Relaxed surfaces of GeTa2Re (P4/nmm)

Miller indices refer to the conventional cell with roughly a = 3.2 Å, c = 12.7 Å. A slab's termination, or an adsorbate's site, needn't be the most stable one. Unless it was free, the lattice is the bulk crystal's, which may come from another functional.

A (001) slab with H added as an adsorbate (Ge8HRe8Ta16), relaxed in r2SCAN with the first 16 atoms held:
33
Lattice="6.5016 0 0 0 6.5016 0 0 0 25.6603" pbc="T T F"
Ge 2.438 2.438 6.28
Ge 5.689 2.438 6.28
Ge 2.438 5.689 6.28
Ge 5.689 5.689 6.28
Ta 0.813 0.813 7.644
Ta 4.063 0.813 7.644
Ta 0.813 4.063 7.644
Ta 4.063 4.063 7.644
Re 2.438 2.438 9.172
Re 5.689 2.438 9.172
Re 2.438 5.689 9.172
Re 5.689 5.689 9.172
Ta 0.813 0.813 10.743
Ta 4.063 0.813 10.743
Ta 0.813 4.063 10.743
Ta 4.063 4.063 10.743
Ta 2.443 2.443 12.42
Ta 5.684 2.443 12.42
Ta 2.443 5.684 12.42
Ta 5.684 5.684 12.42
Re 0.813 0.813 13.964
Re 4.063 0.813 13.999
Re 0.813 4.063 13.999
Re 4.063 4.063 13.991
Ta 2.433 2.433 15.512
Ta 5.694 2.433 15.512
Ta 2.433 5.694 15.512
Ta 5.694 5.694 15.512
Ge 4.063 0.813 16.917
Ge 0.813 4.063 16.917
Ge 4.063 4.063 16.928
Ge 0.813 0.813 16.958
H 0.813 0.813 18.495

A (001) slab with H added as an adsorbate (Ge8HRe8Ta16), relaxed in r2SCAN with the first 16 atoms held:
33
Lattice="6.5016 0 0 0 6.5016 0 0 0 25.6603" pbc="T T F"
Ge 2.438 2.438 6.28
Ge 5.689 2.438 6.28
Ge 2.438 5.689 6.28
Ge 5.689 5.689 6.28
Ta 0.813 0.813 7.644
Ta 4.063 0.813 7.644
Ta 0.813 4.063 7.644
Ta 4.063 4.063 7.644
Re 2.438 2.438 9.172
Re 5.689 2.438 9.172
Re 2.438 5.689 9.172
Re 5.689 5.689 9.172
Ta 0.813 0.813 10.743
Ta 4.063 0.813 10.743
Ta 0.813 4.063 10.743
Ta 4.063 4.063 10.743
Ta 5.689 2.438 12.427
Ta 2.438 5.689 12.427
Ta 5.689 5.689 12.399
Ta 2.438 2.438 12.474
Re 0.816 0.816 13.992
Re 4.06 0.816 13.992
Re 0.816 4.06 13.992
Re 4.06 4.06 13.992
Ta 5.689 5.689 15.416
Ta 5.689 2.438 15.538
Ta 2.438 5.689 15.538
Ta 2.438 2.438 15.698
Ge 0.771 0.771 16.906
Ge 4.105 0.771 16.906
Ge 0.771 4.105 16.906
Ge 4.105 4.105 16.906
H 2.438 2.438 17.49
